Relaxed surfaces of InCs3AsSb (Ima2)

Miller indices refer to the conventional cell with roughly a = 7.4 Å, b = 16.2 Å, c = 8.6 Å. A slab's termination, or an adsorbate's site, needn't be the most stable one. Unless it was free, the lattice is the bulk crystal's, which may come from another functional.

A (010) slab (4 As, 12 Cs, 4 In and 4 Sb atoms), relaxed in r2SCAN+rVV10:
24
Lattice="7.3938 0 0 0 8.6299 0 0 0 30.2522" pbc="T T F"
Cs 5.545 2.629 8.214
Cs 1.848 6.225 8.35
Sb 1.848 2.731 9.429
As 5.545 5.79 9.75
In 0.008 4.309 11.095
In 3.688 4.309 11.095
Cs 0.003 8.532 11.084
Cs 3.694 8.532 11.084
As 1.848 5.781 12.474
Sb 5.545 2.71 12.71
Cs 5.545 6.271 13.791
Cs 1.848 2.521 14.026
Cs 1.848 6.836 16.226
Cs 5.545 1.956 16.461
Sb 5.545 7.025 17.542
As 1.848 1.466 17.778
Cs 0.003 4.217 19.168
Cs 3.694 4.217 19.168
In 0.008 8.624 19.157
In 3.688 8.624 19.157
As 5.545 1.475 20.502
Sb 1.848 7.045 20.823
Cs 1.848 1.91 21.902
Cs 5.545 6.944 22.038

A (011) slab (4 As, 12 Cs, 4 In and 4 Sb atoms), relaxed in r2SCAN+rVV10 with the first 8 atoms held:
24
Lattice="7.3938 0 0 3.6969 9.1377 0 0 0 31.5942" pbc="T T F"
As 9.242 6.001 12.717
As 5.545 3.538 14.037
Cs 1.848 2.622 15.092
Cs 3.697 6.066 15.797
Cs 7.394 6.066 15.797
Cs 5.545 0.726 16.726
Sb 5.545 8.827 17.531
Sb 9.242 5.98 19.056
Cs 3.875 1.694 8.387
Cs 9.18 5.422 9.176
Sb 5.546 4.605 9.889
Sb 1.845 1.936 11.4
Cs 5.646 0.663 11.927
In 3.709 4.061 12.086
In 7.381 4.069 12.101
Cs 5.547 7.365 12.372
Cs 5.528 4.749 19.616
In 3.705 8.153 19.645
In 7.385 8.176 19.711
Cs 1.54 2.294 20.133
As 5.556 0.893 20.384
As 5.53 7.747 21.64
Cs 9.558 6.953 22.641
Cs 3.602 1.119 23.207

A (121) slab (6 As, 18 Cs, 6 In and 6 Sb atoms), relaxed in r2SCAN+rVV10 with the first 14 atoms held:
36
Lattice="9.8572 0 0 1.0046 11.3196 0 0 0 30.8131" pbc="T T F"
Cs 4.803 7.86 12.796
Cs 1.658 10.969 13.411
Cs 1.086 4.9 13.82
Cs 7.63 10.808 14.217
In 7.078 5.066 14.277
As 8.276 2.642 14.702
As 4.606 5.383 15.407
Sb 8.403 7.372 15.5
Sb 4.377 10.144 15.957
Cs 5.239 2.026 16.52
In 5.692 7.604 16.58
Cs 1.935 7.655 17.229
Cs 1.025 1.616 17.402
Cs 7.738 4.725 18.017
Cs 7.672 2.904 8.421
Cs 0.944 5.828 9.205
Cs 4.684 11.098 9.29
In 10.657 11.093 10.051
As 2.125 8.934 10.364
Sb 1.098 2.287 10.537
As 7.168 0.374 10.803
Sb 7.153 5.056 11.338
Cs 8.756 8.26 11.697
In 8.397 2.55 11.984
Cs 4.583 2.684 12.517
Cs 8.283 9.809 18.487
In 4.416 10.179 18.853
Cs 4.073 4.609 19.058
As 5.457 7.754 19.308
Sb 4.943 1.078 20.129
As 2.118 10.55 20.31
Sb 0.731 3.911 20.531
In 2.233 1.603 20.769
Cs 2.192 7.195 21.517
Cs 8.394 1.279 21.833
Cs 5.249 9.549 22.307

A (141) slab (8 As, 24 Cs, 8 In and 8 Sb atoms), relaxed in r2SCAN+rVV10 with the first 24 atoms held:
48
Lattice="11.3641 0 0 3.9392 13.8197 0 0 0 32.1867" pbc="T T F"
Cs 5.606 0.053 13.654
In 3.949 13.813 13.697
As 3.853 11.088 13.932
Cs 5.102 3.957 14.179
Sb 10.494 10.293 14.234
As 2.319 1.178 14.566
Cs 11.198 3.789 14.553
Cs 7.921 7.374 14.735
Cs 13.189 7.783 14.696
Sb 8.96 0.637 15.222
In 12.908 11.531 15.333
Cs 7.14 11.591 15.29
Cs 4.735 9.31 16.926
In 10.503 9.25 16.969
As 10.406 6.525 17.204
Sb 5.683 5.731 17.506
Cs 4.23 13.214 17.452
As 12.811 10.435 17.838
Cs 10.327 13.046 17.826
Cs 3.111 2.812 18.008
Cs 8.379 3.22 17.969
Sb 8.088 9.894 18.494
Cs 2.33 7.029 18.563
In 8.097 6.969 18.605
Cs 1.936 2.942 8.537
As 4.663 1.962 10.735
In 4.817 4.603 10.813
Sb 11.415 0.922 10.959
Cs 8.151 2.736 11.09
Cs 10.122 7.295 11.159
Cs 4.239 8.382 11.271
Cs 6.736 12.449 11.341
As 6.839 6.042 11.474
Cs 12.692 12.201 11.62
Sb 2.132 5.234 11.663
In 2.328 2.302 12.086
In 5.644 4.789 20.254
Cs 11.214 4.813 20.476
Cs 10.851 8.753 20.682
Sb 0.896 1.218 20.82
As 5.513 2.119 20.811
Cs 5.565 8.51 21.028
As 7.965 5.869 21.105
Cs 7.765 12.849 21.239
In 3.039 2.796 21.573
Sb 3.274 5.595 21.857
Cs 8.826 2.024 22.114
Cs 6.136 4.524 23.825
